Relaxed surfaces of RuZn3 (Pm-3m)

Miller indices refer to the conventional cell with roughly a = 3.8 Å. A slab's termination, or an adsorbate's site, needn't be the most stable one. Unless it was free, the lattice is the bulk crystal's, which may come from another functional.

A (111) slab (4 Ru and 12 Zn atoms), relaxed in RPBE:
16
Lattice="5.4426 0 0 2.7213 4.7134 0 0 0 21.0858" pbc="T T F"
Zn 2.721 0.009 7.05
Zn 1.369 2.352 7.05
Zn 4.074 2.352 7.05
Ru 0 0 7.44
Zn 1.386 0.8 9.443
Zn 4.056 0.8 9.443
Zn 2.721 3.113 9.443
Ru 5.443 3.142 9.423
Zn 5.443 1.601 11.643
Zn 4.107 3.913 11.643
Zn 6.778 3.913 11.643
Ru 2.721 1.571 11.663
Ru 0 0 13.646
Zn 4.09 2.361 14.035
Zn 6.795 2.361 14.035
Zn 5.443 4.704 14.035

A (111) slab with H added as an adsorbate (1 H, 4 Ru and 12 Zn atoms), relaxed in RPBE with the first 8 atoms held:
17
Lattice="5.4426 0 0 2.7213 4.7134 0 0 0 21.0858" pbc="T T F"
Zn 2.721 0.009 5.8
Zn 1.369 2.352 5.8
Zn 4.074 2.352 5.8
Ru 0 0 6.19
Zn 1.386 0.8 8.193
Zn 4.056 0.8 8.193
Zn 2.721 3.113 8.193
Ru 5.443 3.142 8.173
Zn 5.443 1.603 10.379
Zn 4.108 3.914 10.379
Zn 6.777 3.914 10.379
Ru 2.721 1.573 10.46
Ru 5.443 0.003 12.459
Zn 4.086 2.362 12.783
Zn 6.799 2.362 12.783
Zn 5.443 4.711 12.783
H 5.443 0.006 14.089

A (111) slab with S added as an adsorbate (4 Ru, 1 S and 12 Zn atoms), relaxed in RPBE with the first 8 atoms held:
17
Lattice="5.4426 0 0 2.7213 4.7134 0 0 0 21.0858" pbc="T T F"
Zn 2.721 0.009 5.8
Zn 1.369 2.352 5.8
Zn 4.074 2.352 5.8
Ru 0 0 6.19
Zn 1.386 0.8 8.193
Zn 4.056 0.8 8.193
Zn 2.721 3.113 8.193
Ru 5.443 3.142 8.173
Zn 5.468 1.602 10.355
Zn 4.096 3.92 10.446
Zn 6.789 3.89 10.355
Ru 2.797 1.527 10.455
Ru 5.307 0.078 12.428
Zn 6.782 2.369 12.593
Zn 2.79 0.037 12.896
Zn 4.084 2.279 12.896
S 3.816 4.081 14.33

A (111) slab with S added as an adsorbate (4 Ru, 1 S and 12 Zn atoms), relaxed in RPBE with the first 8 atoms held:
17
Lattice="5.4426 0 0 2.7213 4.7134 0 0 0 21.0858" pbc="T T F"
Zn 2.721 0.009 5.8
Zn 1.369 2.352 5.8
Zn 4.074 2.352 5.8
Ru 0 0 6.19
Zn 1.386 0.8 8.193
Zn 4.056 0.8 8.193
Zn 2.721 3.113 8.193
Ru 5.443 3.142 8.173
Ru 2.756 1.591 10.415
Zn 5.488 1.595 10.401
Zn 6.764 3.905 10.397
Zn 4.126 3.955 10.401
Ru 8.156 4.709 12.447
Zn 4.101 2.368 12.618
Zn 2.863 0.013 12.932
Zn 1.443 2.473 12.932
S 1.204 0.695 14.414
